Relaxed structures: P-3m1 Ti2O(0001) on Fd-3m LaNi2(111)

3 cells of Ti2O(0001) on 1 of LaNi2(111), with [01-10] along [10-1]; the film is strained by +0.8% and +0.8% in the plane and −0.5% along its normal. The learned potential PET-MAD placed the film on the substrate, for up to three pairs of terminations. DFT then relaxed up to 6 Å on each side of the interface, with the rest of the substrate held and the rest of the film rigid, and the same atoms of each slab alone.

The interface (6 La, 12 Ni, 9 O and 18 Ti atoms), relaxed in r2SCAN+rVV10:
45
Lattice="5.1454 0 0 -2.5727 4.4561 0 0 0 40.32" pbc="T T F"
La 0.014 0.01 6.848
Ni -1.26 2.237 8.373
Ni 1.276 2.239 8.373
Ni 0.013 4.435 8.375
La -2.566 4.451 9.957
Ni 0.005 2.968 10.467
La 2.575 1.481 10.971
Ni 0 1.485 12.535
Ni -1.286 3.713 12.535
Ni 1.286 3.713 12.535
La 2.575 1.485 14.146
Ni 5.143 0.002 14.599
La -0.008 2.976 15.161
Ni 1.27 0.723 16.685
Ni 3.89 0.746 16.683
Ni 2.552 3.005 16.689
La -0.015 2.977 18.319
Ni 2.572 1.49 18.686
Ti 1.957 2.978 20.75
Ti 1.593 0.269 20.75
Ti 4.121 1.306 20.754
Ti -0.017 3.005 22.814
Ti -0.017 0.033 23.015
Ti 2.556 1.52 23.031
O 0.819 1.552 24.24
O -1.694 3.005 24.24
O 0.821 4.454 24.24
Ti 1.697 0.032 25.523
Ti -0.875 1.518 25.523
Ti 1.696 3.004 25.523
Ti -0.019 0.033 27.752
Ti 2.554 1.518 27.752
Ti -0.019 3.004 27.752
O 3.413 0.034 29.038
O 0.84 1.519 29.038
O -1.733 3.005 29.038
Ti 1.698 0.031 30.287
Ti -0.875 1.516 30.287
Ti 1.698 3.002 30.287
Ti 5.121 0.029 32.632
Ti 2.549 1.515 32.632
Ti -0.024 3 32.632
O 3.406 0.03 33.51
O 0.833 1.515 33.51
O 3.406 3.001 33.51

The strained slab of P-3m1 Ti2O(0001) alone (9 O and 18 Ti atoms), relaxed in r2SCAN+rVV10:
27
Lattice="5.1454 0 0 -2.5727 4.4561 0 0 0 25.92" pbc="T T F"
Ti 1.691 0.027 6.577
Ti 4.263 1.513 6.577
Ti 1.691 2.998 6.577
Ti 5.121 0.028 8.764
Ti 2.549 1.514 8.764
Ti -0.024 2.999 8.764
O 3.406 0.029 10.063
O 0.834 1.514 10.063
O 3.406 2.999 10.063
Ti 1.691 0.028 11.352
Ti 4.264 1.513 11.352
Ti 1.691 2.999 11.352
Ti 5.122 0.03 13.576
Ti 2.549 1.515 13.576
Ti -0.024 3.001 13.576
O 3.408 0.031 14.862
O 0.835 1.516 14.862
O 3.408 3.002 14.862
Ti 1.693 0.028 16.111
Ti 4.266 1.513 16.111
Ti 1.693 2.998 16.111
Ti 5.117 0.026 18.456
Ti 2.544 1.511 18.456
Ti -0.029 2.997 18.456
O 3.401 0.027 19.333
O 0.828 1.512 19.333
O 3.401 2.998 19.333

The interface (6 La, 12 Ni, 9 O and 18 Ti atoms), relaxed in r2SCAN+rVV10:
45
Lattice="5.1454 0 0 -2.5727 4.4561 0 0 0 40.32" pbc="T T F"
La 2.577 1.48 6.803
Ni 0.01 2.978 6.881
Ni 0.005 1.422 8.637
Ni -1.337 3.738 8.639
Ni 1.344 3.739 8.642
La 2.579 1.477 10.096
Ni -2.568 4.452 10.729
La 0.004 2.964 11.181
Ni 1.286 0.743 12.761
Ni 3.859 0.743 12.761
Ni 2.573 2.971 12.761
La 0.017 2.966 14.301
Ni 2.581 1.482 14.842
La -2.558 4.452 15.509
Ni 1.273 2.183 16.855
Ni 3.851 2.194 16.866
Ni -0.014 4.424 16.857
La 2.393 4.252 18.937
O 0.653 1.229 20.707
O 3.224 2.838 20.707
O 0.762 4.263 20.706
Ti 4.095 1.327 21.798
Ti 1.521 2.734 21.802
Ti -0.985 4.259 21.798
Ti 2.401 4.26 24.045
Ti 2.4 1.29 24.062
Ti -0.171 2.775 24.062
O 3.258 2.769 25.35
O 0.687 1.288 25.351
O 0.684 4.256 25.35
Ti 4.117 1.286 26.618
Ti 1.544 2.771 26.618
Ti -1.028 4.257 26.618
Ti 2.392 1.282 28.834
Ti -0.18 2.767 28.834
Ti 2.392 4.253 28.834
O 0.679 1.286 30.124
O 3.252 2.771 30.124
O 0.679 4.256 30.124
Ti 4.11 1.282 31.391
Ti 1.537 2.767 31.391
Ti -1.035 4.253 31.391
Ti 2.387 1.282 33.598
Ti -0.185 2.768 33.598
Ti 2.387 4.253 33.598

The strained slab of P-3m1 Ti2O(0001) alone (9 O and 18 Ti atoms), relaxed in r2SCAN+rVV10:
27
Lattice="5.1454 0 0 -2.5727 4.4561 0 0 0 25.92" pbc="T T F"
O 0.714 1.3 6.62
O 3.287 2.786 6.62
O 0.714 4.271 6.62
Ti 4.147 1.305 7.462
Ti 1.574 2.79 7.461
Ti -0.999 4.275 7.462
Ti 2.435 1.31 9.848
Ti -0.138 2.796 9.848
Ti 2.435 4.281 9.848
O 0.716 1.304 11.099
O 3.289 2.789 11.099
O 0.716 4.275 11.099
Ti 4.147 1.304 12.347
Ti 1.575 2.789 12.347
Ti -0.998 4.274 12.347
Ti 2.423 1.3 14.563
Ti -0.15 2.785 14.563
Ti 2.423 4.27 14.563
O 0.71 1.303 15.854
O 3.282 2.788 15.854
O 0.71 4.274 15.854
Ti 4.141 1.3 17.12
Ti 1.568 2.785 17.12
Ti -1.005 4.27 17.12
Ti 2.418 1.3 19.328
Ti -0.155 2.785 19.328
Ti 2.418 4.271 19.328

The interface (6 La, 12 Ni, 9 O and 18 Ti atoms), relaxed in r2SCAN+rVV10:
45
Lattice="5.1454 0 0 -2.5727 4.4561 0 0 0 40.32" pbc="T T F"
La 0.014 0.01 6.948
Ni -1.26 2.237 8.474
Ni 1.276 2.239 8.473
Ni 0.013 4.435 8.475
La -2.566 4.451 10.057
Ni 0.005 2.968 10.567
La 2.575 1.481 11.071
Ni 0 1.485 12.635
Ni -1.286 3.713 12.635
Ni 1.286 3.713 12.635
La 2.585 1.471 14.203
Ni -2.561 4.446 14.708
La 0.014 2.962 15.332
Ni 1.314 0.725 16.753
Ni 3.931 0.763 16.782
Ni 2.663 2.975 16.76
Ni 2.515 1.457 18.676
La 0.272 3.063 18.662
O 1.444 1.498 20.386
O -1.119 2.933 20.541
O 1.368 4.397 20.505
Ti -0.31 1.412 21.585
Ti 2.289 2.952 21.554
Ti -0.318 4.449 21.624
Ti 3.14 1.454 23.836
Ti 0.571 2.929 23.827
Ti -2.013 4.417 23.843
O 1.422 1.445 25.128
O -1.148 2.932 25.127
O 1.418 4.418 25.127
Ti -0.292 1.446 26.399
Ti 2.28 2.932 26.399
Ti -0.292 4.417 26.399
Ti 3.129 1.442 28.615
Ti 0.556 2.928 28.615
Ti -2.017 4.413 28.615
O 1.415 1.446 29.905
O -1.157 2.931 29.905
O 1.415 4.417 29.905
Ti -0.299 1.442 31.172
Ti 2.274 2.928 31.172
Ti -0.299 4.413 31.172
Ti 3.124 1.442 33.379
Ti 0.551 2.928 33.379
Ti -2.022 4.413 33.379
